Relaxed surfaces of VMnCr2Te6 (R-3)

Miller indices refer to the conventional cell with roughly a = 6.9 Å, c = 19.1 Å. A slab's termination, or an adsorbate's site, needn't be the most stable one. Unless it was free, the lattice is the bulk crystal's, which may come from another functional.

A (0001) slab (8 Cr, 4 Mn, 24 Te and 4 V atoms, net moment 48.2 μB), relaxed in r2SCAN:
40
Lattice="6.9004 0 0 0 11.9519 0 0 0 27.2073" pbc="T T F"
Mn 6.784 0.006 7.662
Te 2.337 4.031 8.792
Te 2.311 7.859 8.797
Te 2.208 0.015 8.888
Te 5.676 2.007 8.947
Te 5.796 5.967 8.95
Te 5.698 9.917 8.9
Cr 3.308 9.871 10.343
Cr 0.118 3.984 10.375
Cr 3.479 5.952 10.409
V 0.149 7.938 10.406
V 3.268 2.136 10.45
Cr 6.825 11.93 10.576
Te 4.652 3.987 11.942
Te 4.611 7.986 11.88
Te 4.46 11.935 11.876
Te 1.107 1.952 12.045
Te 1.197 5.951 11.967
Te 1.087 9.934 12.019
Mn 6.876 4.031 13.624
Mn 3.475 9.913 13.583
Te 2.343 0.04 15.163
Te 2.363 4.01 15.188
Te 2.254 7.992 15.24
Te 5.891 2.009 15.331
Te 5.74 5.958 15.328
Te 5.698 9.957 15.265
Cr 3.526 2.013 16.631
V 3.301 6.006 16.802
Cr 6.872 7.992 16.798
Cr 3.333 9.96 16.833
V 0.182 11.808 16.757
Cr 0.142 4.073 16.864
Te 1.242 1.977 18.319
Te 4.653 4.027 18.307
Te 4.555 7.977 18.258
Te 4.675 11.937 18.261
Te 1.139 6.085 18.41
Te 1.113 9.912 18.415
Mn 3.567 1.986 19.545

A (0001) slab (4 Cr, 2 Mn, 12 Te and 2 V atoms, net moment 24.3 μB), relaxed in r2SCAN with the first 10 atoms held:
20
Lattice="6.9004 0 0 -3.4502 5.9759 0 0 0 25.5711" pbc="T T F"
Te 4.605 0.016 10.331
Te 1.162 1.98 10.331
Te 4.584 3.98 10.331
Mn 3.45 1.992 11.967
Te 2.316 0.004 13.604
Te 5.738 2.004 13.604
Te 2.296 3.968 13.604
Cr 0 0 15.064
V 0 3.984 15.129
Cr 3.45 1.992 15.195
Te -1.122 2.017 7.3
Te 2.265 3.996 7.3
Te -1.143 5.939 7.3
V 0 0 8.704
Cr 3.45 1.992 8.743
Cr 0 3.984 8.85
Te 1.152 2.004 16.736
Te -2.291 3.976 16.736
Te 1.139 5.972 16.736
Mn 0 0 17.963

A (2-1-16) slab (10 Cr, 5 Mn, 30 Te and 5 V atoms, net moment 60.1 μB), relaxed in r2SCAN:
50
Lattice="10.1723 0 0 -4.6809 10.9971 0 0 0 24.6013" pbc="T T F"
Te 6.407 7.075 7.178
Te 4.953 10.628 7.208
Te 8.186 3.5 7.303
Te 3.047 5.569 7.511
Te 4.873 1.964 7.73
Cr 3.948 8.138 7.817
Cr 7.351 0.899 7.888
Mn 0.55 4.559 7.929
V 5.565 4.582 7.88
Te 1.544 9.434 7.851
Te 1.003 2.545 9.63
Te -0.586 6.292 9.626
Te -2.209 9.909 9.625
Mn 5.074 0.036 9.836
V 10.091 0.015 9.843
Cr 7.04 7.306 9.844
Cr -1.536 3.666 10.072
Te 6.11 4.705 10.421
Te 4.553 8.435 10.358
Te 7.696 1.137 10.492
Te 0.894 9.074 11.889
Te 4.098 1.688 11.971
Te 2.534 5.418 12.011
Cr 1.639 2.843 12.289
V 0 6.495 12.301
Mn 5.086 6.495 12.301
Cr -1.639 10.147 12.312
Te 0.583 0.305 12.63
Te -2.534 7.572 12.591
Te -0.894 3.916 12.712
Te 7.157 0.856 14.11
Te 5.619 4.555 14.243
Te 4.062 8.284 14.18
Cr 1.536 9.323 14.53
Mn -0.393 1.956 14.766
V 4.763 1.977 14.759
Cr 3.132 5.684 14.757
Te 2.209 3.081 14.977
Te 0.586 6.697 14.975
Te -1.003 10.445 14.971
Cr 7.503 1.093 16.713
Mn -0.55 8.431 16.672
V 4.607 8.408 16.721
Te 8.629 3.555 16.75
Cr 6.224 4.852 16.784
Te 9.98 0.028 16.872
Te -3.047 7.421 17.09
Te 1.986 9.489 17.299
Te 5.219 2.362 17.394
Te 3.766 5.915 17.424

A (2-1-13) slab (16 Cr, 8 Mn, 48 Te and 8 V atoms, net moment 96.3 μB), relaxed in r2SCAN:
80
Lattice="11.9519 0 0 -3.984 14.4073 0 0 0 26.6749" pbc="T T F"
Te 7.943 3.011 7.897
Te 5.907 10.459 8.248
Te 3.908 3.159 8.405
Te 1.908 10.546 8.448
Te 0.052 3.311 8.463
Te -1.929 10.603 8.475
Te 9.902 6.924 8.912
Cr 9.966 1.541 8.98
Te 2.019 6.929 9.034
Te 5.963 6.944 8.972
Cr -0.022 8.766 9.037
Cr 7.947 8.904 8.965
Te 3.989 14.041 9.034
Te 7.919 14.019 8.995
Cr 1.898 1.483 9.123
V 6.007 1.536 9.115
V 3.953 8.943 9.076
Te -0.008 14.091 9.057
Mn 7.933 5.163 9.403
Mn 2.005 4.366 10.203
Mn -0.006 11.585 10.289
V 0.034 0.056 11.647
Te 9.934 1.897 11.581
Te 7.952 9.121 11.588
Te 2.001 1.94 11.722
Te 5.92 1.981 11.658
Cr 5.926 7.201 11.728
V -1.959 7.281 11.739
Te 0.008 9.13 11.679
Te 3.949 9.183 11.666
Cr 3.93 14.371 11.742
Cr 3.973 0.048 11.858
Cr 1.995 7.26 11.859
Te 0.019 5.346 12.056
Te 3.949 5.336 12.118
Te 7.967 5.341 12.126
Te -1.988 12.55 12.07
Te 5.986 12.599 12.127
Te 1.943 12.543 12.164
Mn 5.982 10.085 13.291
Mn 7.962 2.67 13.384
Te 0.049 0.212 14.511
Te 7.957 0.156 14.548
Te 5.976 7.413 14.549
Te 3.98 0.205 14.605
Te -1.957 7.419 14.557
Te 1.973 7.409 14.619
Cr -0.003 5.495 14.816
Cr -1.981 12.707 14.817
V 3.951 5.474 14.936
Cr 8.018 5.554 14.947
Cr 6.03 12.791 14.933
Te 1.984 3.625 14.996
Te 9.995 3.571 15.009
Te -0.009 10.815 14.953
Te 8.023 10.774 15.017
V 1.958 12.699 15.028
Te 5.992 3.634 15.087
Te 4.01 10.857 15.094
Mn 1.998 1.17 16.386
Mn -0.013 8.389 16.472
Mn 6.011 7.592 17.272
V 9.99 3.812 17.599
Cr 2.014 3.989 17.638
Te -0.028 5.825 17.641
V 7.937 11.219 17.56
Cr 0.094 11.272 17.552
Te -1.984 13.071 17.618
Te 5.971 13.121 17.641
Cr 5.997 3.851 17.71
Te 7.981 5.811 17.703
Cr 3.978 11.214 17.695
Te 2.041 13.143 17.68
Te 4.042 5.83 17.762
Te 0.084 2.208 18.226
Te 3.92 2.152 18.2
Te 1.94 9.443 18.212
Te -1.916 9.596 18.27
Te 8.037 2.296 18.427
Te 6 9.743 18.778

A (10-17) slab (10 Cr, 5 Mn, 30 Te and 5 V atoms, net moment 60.2 μB), relaxed in r2SCAN with the first 27 atoms held:
50
Lattice="6.9004 0 0 -3.4502 15.3108 0 0 0 29.5311" pbc="T T F"
Te 2.316 2.994 11.709
Cr 0 7.284 11.907
Te -2.296 11.5 12.216
Mn 3.45 0.508 12.378
Te 5.746 4.827 12.54
Cr 3.45 9.044 12.849
Te 1.134 13.333 13.048
Te 2.288 6.616 13.351
V 0 10.885 13.612
Te -2.288 15.154 13.873
Te -1.134 8.437 14.177
Cr 3.45 12.726 14.376
Te 4.605 1.632 14.685
Mn 0 5.951 14.846
Te 2.296 10.269 15.008
Cr 0 14.486 15.317
Te 1.134 3.465 15.516
Te -1.162 12.058 15.82
V 0 1.016 16.081
Te 4.612 5.286 16.342
Te 2.316 13.879 16.645
Cr 3.45 2.858 16.844
Te 1.154 7.074 17.153
Mn 3.45 11.393 17.315
Te 2.296 0.401 17.477
Cr 0 4.618 17.786
Te 4.584 8.907 17.984
Te 5.185 0.191 7.681
Te 1.384 2.797 8.008
V 0.288 0.766 9.03
Te 4.672 4.309 8.999
Cr 3.6 1.865 9.488
Te 1.112 6.181 9.657
Te -1.17 14.723 9.943
Cr 0.09 3.756 10.343
Te 4.551 7.866 10.661
Te 5.85 1.361 11.132
V 3.281 5.483 11.052
Te 1.17 9.723 11.447
Te 5.762 2.169 18.365
V 3.441 6.482 18.546
Te 1.409 10.955 19.111
Te 2.312 3.993 19.189
Cr 0.073 8.473 19.286
Mn 3.446 1.644 19.48
Te -1.14 5.889 19.964
Cr 3.468 9.756 20.249
Te 2.227 7.503 20.905
Te -1.147 9.693 21.65
Mn -0.21 7.309 21.954
